Relaxed structures from a DFT study of these cases:
- tricarbonyl(trimethylenemethane)ruthenium adsorbed on a full inhibitor layer of butanal (bound by butanal → C4H7O* + ½ H2; 5.6 per nm²) on bare TiN(100)
- the reaction Ru(tmm)(CO)3 → Ru(tmm)(CO)2* + CO* (Ru(tmm)(CO)3 = tricarbonyl(trimethylenemethane)ruthenium) at a full inhibitor layer of butanal (bound by butanal → C4H7O* + ½ H2; 5.6 per nm²) on bare TiN(100)
- the reaction [C4H7O]* + Ru(tmm)(CO)3 → [C4H7O]Ru(tmm)(CO)2* + CO (Ru(tmm)(CO)3 = tricarbonyl(trimethylenemethane)ruthenium) at a full inhibitor layer of butanal (bound by butanal → C4H7O* + ½ H2; 5.6 per nm²) on bare TiN(100)
- tricarbonyl(trimethylenemethane)ruthenium adsorbed on a full inhibitor layer of butanal (bound by butanal → C4H7O* + ½ H2; 5.6 per nm²), less one molecule per cell, on bare TiN(100)
- the reaction [C4H7O]* + Ru(tmm)(CO)3 → [C4H7O]Ru(tmm)(CO)2* + CO (Ru(tmm)(CO)3 = tricarbonyl(trimethylenemethane)ruthenium) at a full inhibitor layer of butanal (bound by butanal → C4H7O* + ½ H2; 5.6 per nm²), less one molecule per cell, on bare TiN(100)
- the reaction Ru(tmm)(CO)3 → Ru(tmm)(CO)2* + CO* (Ru(tmm)(CO)3 = tricarbonyl(trimethylenemethane)ruthenium) at a full inhibitor layer of butanal (bound by butanal → C4H7O* + ½ H2; 5.6 per nm²), less one molecule per cell, on bare TiN(100)

They can include metastable forms and reference structures, such as a clean host or a free molecule. Learned potentials proposed many of the starting structures, and made any amorphous part.

A slab (C43H69N80O12RuTi80), relaxed in r2SCAN+rVV10 with the first 80 atoms held:
285
Lattice="13.3585 0 0 0 13.3585 0 0 0 32.5" pbc="T T F"
N 0 0 6
N 6.679 0 6
Ti 4.676 0.668 6
Ti 11.355 0.668 6
N 2.672 1.336 6
N 9.351 1.336 6
Ti 0.668 2.004 6
Ti 7.347 2.004 6
N 5.343 2.672 6
N 12.023 2.672 6
Ti 3.34 3.34 6
Ti 10.019 3.34 6
N 1.336 4.008 6
N 8.015 4.008 6
Ti 6.011 4.676 6
Ti 12.691 4.676 6
N 4.008 5.343 6
N 10.687 5.343 6
Ti 2.004 6.011 6
Ti 8.683 6.011 6
N 0 6.679 6
N 6.679 6.679 6
Ti 4.676 7.347 6
Ti 11.355 7.347 6
N 2.672 8.015 6
N 9.351 8.015 6
Ti 0.668 8.683 6
Ti 7.347 8.683 6
N 5.343 9.351 6
N 12.023 9.351 6
Ti 3.34 10.019 6
Ti 10.019 10.019 6
N 1.336 10.687 6
N 8.015 10.687 6
Ti 6.011 11.355 6
Ti 12.691 11.355 6
N 4.008 12.023 6
N 10.687 12.023 6
Ti 2.004 12.691 6
Ti 8.683 12.691 6
Ti 0 0 8.112
Ti 6.679 0 8.112
N 4.676 0.668 8.112
N 11.355 0.668 8.112
Ti 2.672 1.336 8.112
Ti 9.351 1.336 8.112
N 0.668 2.004 8.112
N 7.347 2.004 8.112
Ti 5.343 2.672 8.112
Ti 12.023 2.672 8.112
N 3.34 3.34 8.112
N 10.019 3.34 8.112
Ti 1.336 4.008 8.112
Ti 8.015 4.008 8.112
N 6.011 4.676 8.112
N 12.691 4.676 8.112
Ti 4.008 5.343 8.112
Ti 10.687 5.343 8.112
N 2.004 6.011 8.112
N 8.683 6.011 8.112
Ti 0 6.679 8.112
Ti 6.679 6.679 8.112
N 4.676 7.347 8.112
N 11.355 7.347 8.112
Ti 2.672 8.015 8.112
Ti 9.351 8.015 8.112
N 0.668 8.683 8.112
N 7.347 8.683 8.112
Ti 5.343 9.351 8.112
Ti 12.023 9.351 8.112
N 3.34 10.019 8.112
N 10.019 10.019 8.112
Ti 1.336 10.687 8.112
Ti 8.015 10.687 8.112
N 6.011 11.355 8.112
N 12.691 11.355 8.112
Ti 4.008 12.023 8.112
Ti 10.687 12.023 8.112
N 2.004 12.691 8.112
N 8.683 12.691 8.112
Ti 4.673 0.647 10.216
Ti 11.36 0.678 10.229
N 2.673 1.335 10.222
Ti 0.656 1.971 10.208
Ti 7.354 2.025 10.216
N 5.344 2.666 10.241
N 12.022 2.676 10.235
Ti 3.36 3.356 10.194
Ti 10.015 3.352 10.229
N 1.33 4.007 10.233
Ti 6.012 4.676 10.238
Ti 12.66 4.689 10.221
Ti 2.033 6.026 10.231
Ti 8.707 6.004 10.233
N 0.003 6.678 10.24
Ti 4.672 7.343 10.232
Ti 11.343 7.356 10.235
Ti 0.654 8.68 10.23
Ti 7.351 8.709 10.238
Ti 3.366 10.017 10.229
Ti 10.023 10 10.226
N 1.338 10.679 10.235
Ti 6.005 11.334 10.218
Ti 12.684 11.361 10.225
N 10.683 12.021 10.24
Ti 2.004 12.68 10.215
Ti 8.678 12.671 10.224
N 6.681 13.357 10.234
N 9.352 1.336 10.258
N 8.014 4.012 10.265
N 4.015 5.345 10.262
N 10.689 5.349 10.27
N 6.689 6.684 10.271
N 2.671 8.022 10.253
N 9.344 8.014 10.272
N 5.347 9.342 10.274
N 12.024 9.352 10.269
N 8.017 10.69 10.272
N 4.009 12.02 10.26
N 13.357 13.351 10.263
Ti 6.671 0.006 12.208
Ti 2.669 1.325 12.198
Ti 12.058 2.669 12.249
Ti 1.349 4.007 12.208
Ti 0.019 6.671 12.24
Ti 1.326 10.693 12.213
Ti 10.692 12.035 12.225
N 4.675 0.675 12.322
N 11.341 0.671 12.337
Ti 9.345 1.337 12.317
N 0.684 2.008 12.301
N 7.322 1.982 12.289
Ti 5.321 2.671 12.293
N 3.311 3.315 12.252
N 10.045 3.337 12.3
N 6.031 4.673 12.334
N 12.717 4.668 12.338
N 8.679 5.992 12.287
Ti 6.674 6.666 12.311
N 4.68 7.314 12.305
N 11.365 7.349 12.327
Ti 2.681 7.998 12.334
N 0.682 8.684 12.341
N 7.323 8.704 12.293
N 3.323 10.039 12.279
N 10.028 10.038 12.313
N 6.003 11.367 12.323
N 12.696 11.369 12.331
N 2.003 12.689 12.305
N 8.685 12.709 12.326
Ti 8.007 3.995 12.427
Ti 3.993 5.326 12.443
N 2.004 5.999 12.361
Ti 13.35 0.007 12.499
Ti 9.366 8.033 12.455
Ti 12.04 9.344 12.539
Ti 5.352 9.355 12.458
Ti 4.008 12.041 12.524
Ti 10.693 5.333 12.551
Ti 8.007 10.717 12.566
O 8.15 3.662 14.342
O 4.053 4.909 14.335
O 9.069 8.014 14.298
O 0.037 0.217 14.373
O 10.688 5.409 14.387
O 4.998 9.2 14.35
O 12.053 9.424 14.388
O 7.937 10.836 14.396
O 3.883 12.128 14.388
H 11.766 2.265 14.529
H 0.14 7.029 14.5
H 7.826 1.039 14.633
H 3.411 2.37 14.846
C 8.987 2.781 14.831
C 4.83 3.93 14.772
H 7.775 5.723 14.822
H 3.532 6.957 14.786
C 3.761 9.067 14.762
C 8.808 1.429 14.888
C 3.032 7.916 14.869
H 1.902 12.438 14.856
C 4.46 2.641 14.976
H 5.862 4.205 15.002
C 7.944 7.823 14.958
C 7.298 6.647 15.133
H 3.274 9.999 15.056
H 10.615 10.72 15.073
C 0.127 1.268 15.175
C 12.659 2.328 15.162
H 9.915 3.207 15.228
H 1.316 5.868 15.197
H 11.319 7.168 15.231
C 11.555 10.22 15.335
C 2.9 12.299 15.279
H 5.262 0.687 15.357
C 10.797 6.234 15.433
C 0.78 6.804 15.368
H 7.531 8.719 15.419
H 12.743 4.419 15.487
H 1.226 8.909 15.481
H 6.299 11.475 15.456
H 9.577 12.887 15.484
C 1.737 7.954 15.641
C 7.317 11.087 15.551
H 6.365 2.032 15.681
C 9.63 0.572 15.81
H 10.683 0.862 15.791
C 5.326 1.704 15.762
H 5.298 6.141 15.787
H 0.96 1.227 15.88
C 12.736 3.501 16.082
C 6.219 6.574 16.177
H 0.08 6.661 16.193
H 1.512 3.478 16.496
H 5.966 7.592 16.489
C 12.12 10.402 16.535
C 10.281 5.986 16.641
C 3.065 12.295 16.609
H 11.804 3.572 16.659
H 1.982 7.92 16.71
H 8.875 10.39 16.749
C 7.877 10.826 16.741
H 9.712 5.073 16.801
H 13.03 9.857 16.774
C 0.562 3.496 17.035
H 4.061 12.154 17.022
H 0.993 12.539 16.974
H 6.989 4.744 17.066
C 9.082 0.699 17.235
C 4.925 1.695 17.24
H 10.638 11.764 17.168
H 8.024 0.429 17.263
H 3.863 1.47 17.354
C 6.701 5.753 17.377
O 3.376 4.962 17.495
H 11.137 7.721 17.516
H 9.174 1.733 17.579
C 11.546 11.311 17.568
C 1.919 12.465 17.552
H 0.54 2.63 17.703
H 5.111 2.674 17.686
H 0.553 4.395 17.654
O 4.341 9.386 17.705
H 5.491 0.944 17.797
H 7.578 6.218 17.834
C 10.393 6.958 17.768
H 12.237 12.143 17.765
H 9.613 0.056 17.94
H 9.442 7.499 17.887
H 6.162 11.333 17.887
H 2.021 0.051 18.106
H 5.927 5.664 18.139
H 1.637 10.374 18.051
C 7.198 11.024 18.055
C 3.283 5.814 18.252
C 3.907 8.57 18.378
H 6.829 8.904 18.385
C 1.797 11.325 18.564
H 7.681 11.837 18.613
H 10.518 9.798 18.734
C 7.24 9.762 18.92
C 11.237 10.605 18.889
H 11.696 5.757 19.021
C 10.744 6.288 19.094
O 0.238 7.917 19.097
C 1.345 7.662 19.246
H 8.268 9.518 19.196
H 2.706 11.231 19.162
H 0.959 11.49 19.245
H 12.137 10.161 19.317
H 9.978 5.558 19.373
Ru 3.182 7.231 19.535
H 10.82 11.302 19.621
H 6.671 9.9 19.843
H 10.825 7.019 19.901
H 5.401 5.722 20.524
H 5.829 7.508 20.571
C 5.067 6.743 20.655
H 3.181 4.96 21.267
C 2.892 5.997 21.384
H 4.18 9.144 21.403
C 3.917 6.992 21.468
C 3.452 8.344 21.461
H 1.949 6.175 21.886
H 2.523 8.58 21.965

A slab (C43H69N80O12RuTi80), relaxed in r2SCAN+rVV10 with the first 80 atoms held:
285
Lattice="13.3585 0 0 0 13.3585 0 0 0 32.5" pbc="T T F"
N 0 0 6
N 6.679 0 6
Ti 4.676 0.668 6
Ti 11.355 0.668 6
N 2.672 1.336 6
N 9.351 1.336 6
Ti 0.668 2.004 6
Ti 7.347 2.004 6
N 5.343 2.672 6
N 12.023 2.672 6
Ti 3.34 3.34 6
Ti 10.019 3.34 6
N 1.336 4.008 6
N 8.015 4.008 6
Ti 6.011 4.676 6
Ti 12.691 4.676 6
N 4.008 5.343 6
N 10.687 5.343 6
Ti 2.004 6.011 6
Ti 8.683 6.011 6
N 0 6.679 6
N 6.679 6.679 6
Ti 4.676 7.347 6
Ti 11.355 7.347 6
N 2.672 8.015 6
N 9.351 8.015 6
Ti 0.668 8.683 6
Ti 7.347 8.683 6
N 5.343 9.351 6
N 12.023 9.351 6
Ti 3.34 10.019 6
Ti 10.019 10.019 6
N 1.336 10.687 6
N 8.015 10.687 6
Ti 6.011 11.355 6
Ti 12.691 11.355 6
N 4.008 12.023 6
N 10.687 12.023 6
Ti 2.004 12.691 6
Ti 8.683 12.691 6
Ti 0 0 8.112
Ti 6.679 0 8.112
N 4.676 0.668 8.112
N 11.355 0.668 8.112
Ti 2.672 1.336 8.112
Ti 9.351 1.336 8.112
N 0.668 2.004 8.112
N 7.347 2.004 8.112
Ti 5.343 2.672 8.112
Ti 12.023 2.672 8.112
N 3.34 3.34 8.112
N 10.019 3.34 8.112
Ti 1.336 4.008 8.112
Ti 8.015 4.008 8.112
N 6.011 4.676 8.112
N 12.691 4.676 8.112
Ti 4.008 5.343 8.112
Ti 10.687 5.343 8.112
N 2.004 6.011 8.112
N 8.683 6.011 8.112
Ti 0 6.679 8.112
Ti 6.679 6.679 8.112
N 4.676 7.347 8.112
N 11.355 7.347 8.112
Ti 2.672 8.015 8.112
Ti 9.351 8.015 8.112
N 0.668 8.683 8.112
N 7.347 8.683 8.112
Ti 5.343 9.351 8.112
Ti 12.023 9.351 8.112
N 3.34 10.019 8.112
N 10.019 10.019 8.112
Ti 1.336 10.687 8.112
Ti 8.015 10.687 8.112
N 6.011 11.355 8.112
N 12.691 11.355 8.112
Ti 4.008 12.023 8.112
Ti 10.687 12.023 8.112
N 2.004 12.691 8.112
N 8.683 12.691 8.112
Ti 4.673 0.648 10.222
Ti 11.365 0.67 10.225
N 2.675 1.336 10.226
N 9.352 1.333 10.248
Ti 0.661 1.97 10.211
Ti 7.35 2.025 10.217
N 5.344 2.665 10.243
N 12.021 2.674 10.229
Ti 3.362 3.355 10.198
Ti 10.006 3.352 10.217
N 1.331 4.007 10.233
Ti 6.015 4.674 10.242
Ti 12.662 4.691 10.211
Ti 2.036 6.023 10.229
Ti 8.706 6.003 10.235
N 0.002 6.681 10.24
Ti 4.676 7.344 10.232
Ti 11.338 7.361 10.231
N 2.671 8.022 10.247
Ti 0.651 8.687 10.224
Ti 7.35 8.706 10.244
Ti 3.37 10.018 10.225
Ti 10.024 10.001 10.228
N 1.339 10.681 10.233
Ti 6.003 11.33 10.223
Ti 12.684 11.362 10.221
N 10.682 12.021 10.239
Ti 1.999 12.684 10.218
Ti 8.676 12.673 10.222
N 6.679 13.355 10.237
N 8.012 4.012 10.27
N 4.018 5.346 10.264
N 10.69 5.35 10.266
N 6.691 6.683 10.271
N 9.343 8.014 10.274
N 5.348 9.341 10.281
N 12.022 9.354 10.271
N 8.016 10.687 10.271
N 4.008 12.022 10.261
N 0 13.352 10.261
Ti 6.671 0.004 12.213
Ti 2.665 1.328 12.204
Ti 12.041 2.664 12.216
Ti 1.349 4.018 12.206
Ti 0.01 6.683 12.225
Ti 1.327 10.695 12.209
Ti 10.693 12.039 12.224
N 4.67 0.673 12.332
N 11.351 0.678 12.345
Ti 9.34 1.334 12.309
N 0.679 2.01 12.321
N 7.324 1.981 12.297
Ti 5.329 2.675 12.302
N 3.312 3.319 12.261
N 10.05 3.34 12.279
N 6.04 4.672 12.337
N 12.718 4.667 12.327
N 8.684 5.989 12.296
Ti 6.681 6.668 12.304
N 4.681 7.317 12.307
N 11.371 7.354 12.326
Ti 2.678 7.988 12.317
N 0.678 8.687 12.335
N 7.323 8.698 12.311
N 3.321 10.041 12.263
N 10.025 10.038 12.307
N 6 11.361 12.328
N 12.696 11.368 12.311
N 2 12.693 12.31
N 8.686 12.709 12.317
Ti 3.995 5.33 12.449
N 1.998 6.001 12.371
Ti 13.356 0.008 12.55
Ti 8.019 3.988 12.451
Ti 10.7 5.328 12.535
Ti 9.379 8.027 12.465
Ti 5.331 9.35 12.493
Ti 4.003 12.04 12.535
Ti 12.039 9.361 12.576
Ti 8.009 10.707 12.553
O 4.096 4.933 14.346
O 9.145 7.996 14.321
O 0.01 0.057 14.402
O 8.23 3.599 14.363
O 10.762 5.365 14.369
O 4.869 9.195 14.367
O 12.033 9.459 14.394
O 7.942 10.855 14.382
O 3.888 12.077 14.388
H 13.338 2.705 14.626
H 7.919 0.964 14.737
C 9.119 2.702 14.734
C 3.604 9.022 14.708
C 8.928 1.353 14.828
H 3.533 2.376 14.832
C 4.902 3.975 14.768
H 3.545 6.919 14.841
C 4.577 2.669 14.949
H 7.794 5.744 14.864
H 1.046 6.892 14.904
C 2.959 7.831 14.854
H 3.041 9.947 14.87
H 10.111 3.107 14.975
H 5.927 4.277 15
C 8.044 7.833 15.03
H 10.949 0.709 15.128
H 0.979 8.627 15.15
C 7.36 6.68 15.206
H 9.754 12.777 15.172
H 2.721 0.178 15.252
H 5.483 0.746 15.273
H 11.647 6.989 15.257
H 6.156 11.273 15.304
C 11.047 6.095 15.447
C 1.558 7.733 15.397
C 3.216 12.576 15.425
C 9.947 0.455 15.475
C 0.004 0.797 15.504
H 7.683 8.739 15.519
C 7.229 11.151 15.47
H 6.512 2.141 15.614
C 13.327 2.138 15.558
C 11.653 9.792 15.626
C 5.495 1.756 15.702
H 5.352 6.21 15.845
H 10.631 9.494 15.874
H 1.228 4.528 16.057
C 6.274 6.639 16.241
H 0.1 10.686 16.189
H 0.007 0.212 16.426
H 6.027 7.665 16.529
C 12.45 10.416 16.503
C 3.123 11.971 16.617
C 10.605 5.81 16.677
C 7.774 11.24 16.69
C 13.331 2.927 16.823
H 9.971 4.936 16.816
H 3.623 11.017 16.757
H 8.848 11.088 16.787
H 2.12 3.275 16.922
H 12.423 3.543 16.879
C 1.189 3.848 16.915
C 1.52 7.497 16.906
C 9.904 0.558 17
C 5.119 1.679 17.183
H 6.99 4.813 17.183
H 2.194 6.686 17.193
H 0.511 7.238 17.235
H 4.084 1.356 17.31
H 10.208 1.559 17.317
H 8.895 0.376 17.374
H 1.828 8.4 17.435
C 6.723 5.837 17.464
H 11.479 7.537 17.534
H 10.575 13.19 17.463
H 2.122 0.222 17.594
H 5.759 0.966 17.709
H 13.304 2.247 17.681
H 5.225 2.66 17.652
H 5.921 11.522 17.69
H 1.16 4.458 17.819
C 2.371 12.531 17.783
H 7.608 6.292 17.917
C 10.892 6.672 17.86
C 12.044 10.731 17.905
C 6.986 11.454 17.937
H 1.41 12.011 17.892
O 4.353 8.989 18.041
H 10.979 10.51 18.035
H 12.164 11.805 18.094
H 5.938 5.786 18.22
H 9.95 7.077 18.255
H 7.259 12.407 18.41
H 6.977 9.361 18.513
H 12.597 5.583 18.649
H 12.715 8.888 18.846
H 0.568 10.163 18.845
C 7.227 10.331 18.949
C 11.619 5.935 18.986
C 4.147 8.337 18.959
C 12.856 9.963 18.952
C 3.138 12.395 19.098
H 4.085 12.936 19.057
O 3.616 4.544 19.234
H 11.048 5.06 19.309
H 8.276 10.301 19.252
H 3.365 11.346 19.304
C 3.699 5.588 19.695
H 6.621 10.474 19.848
H 11.769 6.58 19.854
H 2.557 12.784 19.936
H 12.564 10.247 19.965
Ru 3.873 7.296 20.538
H 6.666 7.871 20.627
C 1.998 7.612 20.743
O 0.883 7.79 20.925
H 6.408 6.112 21.096
C 6.036 7.129 21.102
H 5.188 9.621 21.55
C 4.588 8.839 21.996
C 5.159 7.538 22.154
H 4.585 5.504 22.644
C 4.25 6.533 22.611
H 3.828 9.163 22.696
H 3.485 6.809 23.325

A slab (C43H69N80O12RuTi80), relaxed in r2SCAN+rVV10 with the first 80 atoms held:
285
Lattice="13.3585 0 0 0 13.3585 0 0 0 32.5" pbc="T T F"
N 0 0 6
N 6.679 0 6
Ti 4.676 0.668 6
Ti 11.355 0.668 6
N 2.672 1.336 6
N 9.351 1.336 6
Ti 0.668 2.004 6
Ti 7.347 2.004 6
N 5.343 2.672 6
N 12.023 2.672 6
Ti 3.34 3.34 6
Ti 10.019 3.34 6
N 1.336 4.008 6
N 8.015 4.008 6
Ti 6.011 4.676 6
Ti 12.691 4.676 6
N 4.008 5.343 6
N 10.687 5.343 6
Ti 2.004 6.011 6
Ti 8.683 6.011 6
N 0 6.679 6
N 6.679 6.679 6
Ti 4.676 7.347 6
Ti 11.355 7.347 6
N 2.672 8.015 6
N 9.351 8.015 6
Ti 0.668 8.683 6
Ti 7.347 8.683 6
N 5.343 9.351 6
N 12.023 9.351 6
Ti 3.34 10.019 6
Ti 10.019 10.019 6
N 1.336 10.687 6
N 8.015 10.687 6
Ti 6.011 11.355 6
Ti 12.691 11.355 6
N 4.008 12.023 6
N 10.687 12.023 6
Ti 2.004 12.691 6
Ti 8.683 12.691 6
Ti 0 0 8.112
Ti 6.679 0 8.112
N 4.676 0.668 8.112
N 11.355 0.668 8.112
Ti 2.672 1.336 8.112
Ti 9.351 1.336 8.112
N 0.668 2.004 8.112
N 7.347 2.004 8.112
Ti 5.343 2.672 8.112
Ti 12.023 2.672 8.112
N 3.34 3.34 8.112
N 10.019 3.34 8.112
Ti 1.336 4.008 8.112
Ti 8.015 4.008 8.112
N 6.011 4.676 8.112
N 12.691 4.676 8.112
Ti 4.008 5.343 8.112
Ti 10.687 5.343 8.112
N 2.004 6.011 8.112
N 8.683 6.011 8.112
Ti 0 6.679 8.112
Ti 6.679 6.679 8.112
N 4.676 7.347 8.112
N 11.355 7.347 8.112
Ti 2.672 8.015 8.112
Ti 9.351 8.015 8.112
N 0.668 8.683 8.112
N 7.347 8.683 8.112
Ti 5.343 9.351 8.112
Ti 12.023 9.351 8.112
N 3.34 10.019 8.112
N 10.019 10.019 8.112
Ti 1.336 10.687 8.112
Ti 8.015 10.687 8.112
N 6.011 11.355 8.112
N 12.691 11.355 8.112
Ti 4.008 12.023 8.112
Ti 10.687 12.023 8.112
N 2.004 12.691 8.112
N 8.683 12.691 8.112
N 6.682 0 10.238
Ti 4.672 0.647 10.219
Ti 11.374 0.663 10.234
N 2.674 1.338 10.233
Ti 0.669 1.997 10.236
Ti 7.364 2.023 10.219
N 5.34 2.664 10.241
N 12.024 2.674 10.235
Ti 3.327 3.366 10.223
Ti 10.013 3.367 10.208
N 1.328 4.005 10.21
Ti 6.009 4.669 10.225
Ti 12.691 4.68 10.236
Ti 8.705 6.002 10.223
N 0.003 6.681 10.247
Ti 4.666 7.345 10.225
Ti 11.336 7.359 10.226
Ti 0.653 8.687 10.225
Ti 7.355 8.713 10.229
Ti 3.369 10.032 10.224
Ti 10.025 10.006 10.231
N 1.338 10.682 10.237
Ti 6.008 11.335 10.219
Ti 12.684 11.358 10.235
N 10.684 12.022 10.244
Ti 1.988 12.688 10.222
Ti 8.678 12.667 10.228
N 9.359 1.335 10.257
N 8.012 4.013 10.258
N 4.013 5.343 10.268
N 10.693 5.353 10.258
Ti 2.023 5.991 10.264
N 6.686 6.685 10.261
N 2.668 8.018 10.254
N 9.343 8.015 10.27
N 5.346 9.343 10.27
N 12.022 9.352 10.272
N 8.018 10.69 10.274
N 4.007 12.025 10.263
N 0.001 13.355 10.266
Ti 6.68 0.004 12.215
Ti 2.666 1.326 12.211
Ti 12.032 2.66 12.219
N 10.038 3.354 12.24
Ti 0 6.689 12.229
Ti 1.327 10.688 12.216
Ti 10.691 12.037 12.231
N 4.675 0.674 12.325
N 11.36 0.671 12.35
Ti 9.347 1.36 12.298
N 0.663 1.982 12.332
N 7.331 1.98 12.308
Ti 5.333 2.672 12.291
N 3.337 3.314 12.265
Ti 1.34 4.023 12.336
N 6.039 4.673 12.308
N 12.677 4.68 12.313
N 8.679 5.986 12.282
Ti 6.665 6.673 12.272
N 4.682 7.317 12.294
N 11.362 7.348 12.303
Ti 2.685 7.989 12.325
N 0.679 8.688 12.34
N 7.322 8.692 12.29
N 3.323 10.041 12.268
N 10.019 10.038 12.312
N 6.007 11.366 12.313
N 12.69 11.353 12.336
N 2.003 12.69 12.315
N 8.688 12.716 12.349
Ti 8.02 4.011 12.432
Ti 4.007 5.32 12.446
N 2.013 6.039 12.374
Ti 9.357 8.014 12.47
Ti 5.349 9.355 12.46
Ti 4.007 12.039 12.537
Ti 0.013 0.007 12.618
Ti 10.71 5.343 12.574
Ti 12.026 9.346 12.594
Ti 8.004 10.697 12.57
O 8.17 3.665 14.318
O 4.183 4.94 14.346
O 9.065 7.957 14.283
O 4.983 9.209 14.324
C 1.359 4.296 14.443
O 10.786 5.355 14.391
O 11.983 9.213 14.402
O 7.856 10.779 14.406
O 3.929 12.07 14.383
O 0.088 13.338 14.446
H 3.573 2.405 14.671
H 10.671 3.005 14.655
H 7.524 5.85 14.68
H 3.617 6.945 14.688
C 8.656 2.51 14.761
C 4.95 3.97 14.812
C 3.76 9.042 14.785
H 11.303 0.587 14.933
C 9.969 2.21 14.882
C 4.601 2.661 14.915
C 3.085 7.866 14.887
H 6.129 1.125 15.014
H 0.955 7.503 15.042
H 9.062 12.867 15.033
H 7.913 1.781 15.08
H 5.943 4.276 15.144
C 8.034 7.838 15.101
H 3.275 9.958 15.113
H 6.233 11.807 15.141
C 7.244 6.755 15.216
C 7.129 11.25 15.427
H 2.45 13.103 15.357
O 1.382 4.629 15.547
H 12.604 11.116 15.519
C 3.251 12.372 15.489
C 10.525 1.011 15.565
C 11.674 8.745 15.617
C 5.405 1.63 15.671
C 10.969 5.286 15.71
C 1.814 7.745 15.688
H 7.851 8.716 15.713
C 13.27 13.07 15.748
H 5.235 6.394 15.853
H 10.073 10.015 15.873
C 9.535 13.289 15.922
H 4.725 0.83 15.971
H 12.012 5.358 16.035
H 12.311 7.935 15.962
H 1.233 9.837 15.974
H 1.823 1.923 16.193
H 8.966 5.026 16.198
C 12.817 11.91 16.227
C 6.208 6.626 16.293
H 1.936 6.872 16.336
C 10.669 9.236 16.342
H 0.127 0.551 16.403
H 10.03 12.467 16.442
H 11.053 1.348 16.466
H 8.736 0.302 16.566
C 9.976 5.1 16.588
C 1.482 8.946 16.557
H 6.825 2.954 16.68
H 5.798 8.725 16.663
C 7.456 11.054 16.709
C 3.493 11.821 16.687
H 12.879 2.742 16.779
H 4.286 11.082 16.762
C 6.117 2.159 16.914
H 6.46 5.743 16.896
H 8.343 10.469 16.932
C 2.123 2.142 17.213
C 6.057 7.824 17.22
H 0.632 8.728 17.203
H 2.336 9.194 17.192
H 6.668 1.358 17.413
H 3.096 1.776 17.511
H 5.986 12.347 17.538
H 5.394 2.568 17.623
H 9.412 8.059 17.584
C 10.262 8.748 17.695
H 11.556 11.146 17.726
C 12.535 11.633 17.671
H 1.961 12.9 17.652
C 13.253 2.937 17.78
Ru 1.707 4.263 17.756
H 6.98 8.029 17.77
C 6.698 11.59 17.877
C 2.718 12.161 17.914
H 10.102 2.742 18.017
C 3.492 4.789 18.043
H 11.762 7.204 17.958
H 5.27 7.628 17.951
H 13.236 10.87 18.033
C 10.163 4.915 18.054
C 1.118 2.343 18.202
H 11.836 0.235 18.297
H 8.539 3.496 18.316
H 11.222 5.004 18.313
H 9.871 9.594 18.275
H 6.096 10.786 18.326
H 2.172 11.274 18.262
O 4.564 5.008 18.399
H 12.508 3.182 18.526
C 9.608 3.57 18.53
C 11.367 8.07 18.489
H 9.645 5.714 18.599
C 12.545 12.825 18.617
H 8.203 12.996 18.596
C 1.025 5.779 18.653
H 12.195 8.756 18.67
H 0.168 13.294 18.687
H 4.162 0.191 18.776
C 7.601 12.165 18.967
C 3.57 12.68 19.074
O 0.662 6.632 19.335
H 8.289 11.404 19.344
C 1.638 2.92 19.425
H 4.266 11.917 19.426
H 11.003 7.719 19.456
H 9.744 3.442 19.606
H 12.261 12.508 19.622
H 2.61 2.592 19.775
H 7.01 12.527 19.811
H 2.937 12.97 19.915
H 0.935 3.2 20.201
